Relaxed structures: In0.125Al0.75Ga0.125N/GaN on GaN(0001)

Each layer is strained to the substrate's lattice, and an alloy is one quasirandom cell.

A superlattice of the two layers (Al19Ga26In3N48), relaxed in r2SCAN:
96
Lattice="6.364 0 0 -3.182 5.5114 0 0 0 30.7978" pbc="T T T"
N 0.002 1.695 0.646
N -1.718 4.678 0.646
N 1.721 4.678 0.642
N 3.183 1.844 0.727
Al 1.58 0.921 1.292
Al 4.787 0.92 1.289
In 0.003 3.682 1.293
Al 3.183 3.697 1.281
N 1.586 0.927 3.212
N 4.782 0.925 3.206
N 3.182 3.69 3.191
N 0.004 3.683 3.415
Al 3.186 1.854 3.777
Al -1.609 4.605 3.834
Al 1.612 4.608 3.841
Al -0.001 1.833 3.856
N 3.22 1.88 5.671
N -1.61 4.564 5.713
N 1.61 4.605 5.728
N -0.035 1.859 5.754
Ga 1.618 0.923 6.3
Al 4.75 0.92 6.294
Al 0 3.71 6.295
Al 3.182 3.682 6.321
N 1.696 0.842 8.221
N 4.664 0.841 8.16
N 3.181 3.711 8.23
N -0.002 3.829 8.205
Al -1.6 4.607 8.84
Al 1.598 4.616 8.827
In -0.01 1.834 8.871
Ga 3.189 1.84 8.896
N -1.718 4.673 10.74
N 1.72 4.679 10.731
N 3.185 1.839 10.896
N -0.001 1.699 10.985
Al 3.181 3.7 11.425
Al 1.593 0.898 11.481
Al 4.772 0.899 11.486
In 0.003 3.723 11.482
N 1.6 0.892 13.393
N 4.763 0.891 13.395
N 3.18 3.675 13.359
N 0 3.668 13.597
Al 0 1.802 13.997
Al 3.181 1.828 13.964
Al -1.608 4.588 14.025
Al 1.606 4.587 14.028
N 0 1.808 15.891
N 3.181 1.829 15.868
N -1.606 4.585 15.908
N 1.605 4.585 15.909
Ga 1.593 0.909 16.542
Ga 4.769 0.91 16.542
Ga -0.001 3.658 16.513
Ga 3.182 3.656 16.553
N 1.593 0.909 18.498
N 4.77 0.909 18.499
N -0.001 3.662 18.483
N 3.182 3.66 18.505
Ga -0.001 1.828 19.128
Ga 3.181 1.825 19.139
Ga -1.588 4.58 19.127
Ga 1.587 4.58 19.127
N 0 1.828 21.088
N 3.182 1.828 21.097
N -1.59 4.583 21.088
N 1.59 4.583 21.088
Ga 1.589 0.908 21.726
Ga 4.774 0.908 21.726
Ga 0 3.665 21.724
Ga 3.182 3.667 21.724
N 1.589 0.912 23.685
N 4.775 0.912 23.685
N 0 3.669 23.684
N 3.182 3.672 23.684
Ga 0 1.834 24.321
Ga 3.182 1.833 24.311
Ga -1.59 4.587 24.321
Ga 1.589 4.587 24.321
N 0 1.84 26.281
N 3.182 1.837 26.264
N -1.588 4.59 26.282
N 1.588 4.59 26.282
Ga 1.596 0.922 26.904
Ga 4.769 0.922 26.904
Ga 0 3.673 26.931
Ga 3.183 3.668 26.905
N 1.603 0.928 28.857
N 4.763 0.928 28.857
N 0.001 3.678 28.906
N 3.183 3.667 28.86
Ga 0.001 1.815 29.499
Ga 3.183 1.841 29.532
Ga -1.611 4.611 29.498
Ga 1.612 4.61 29.497
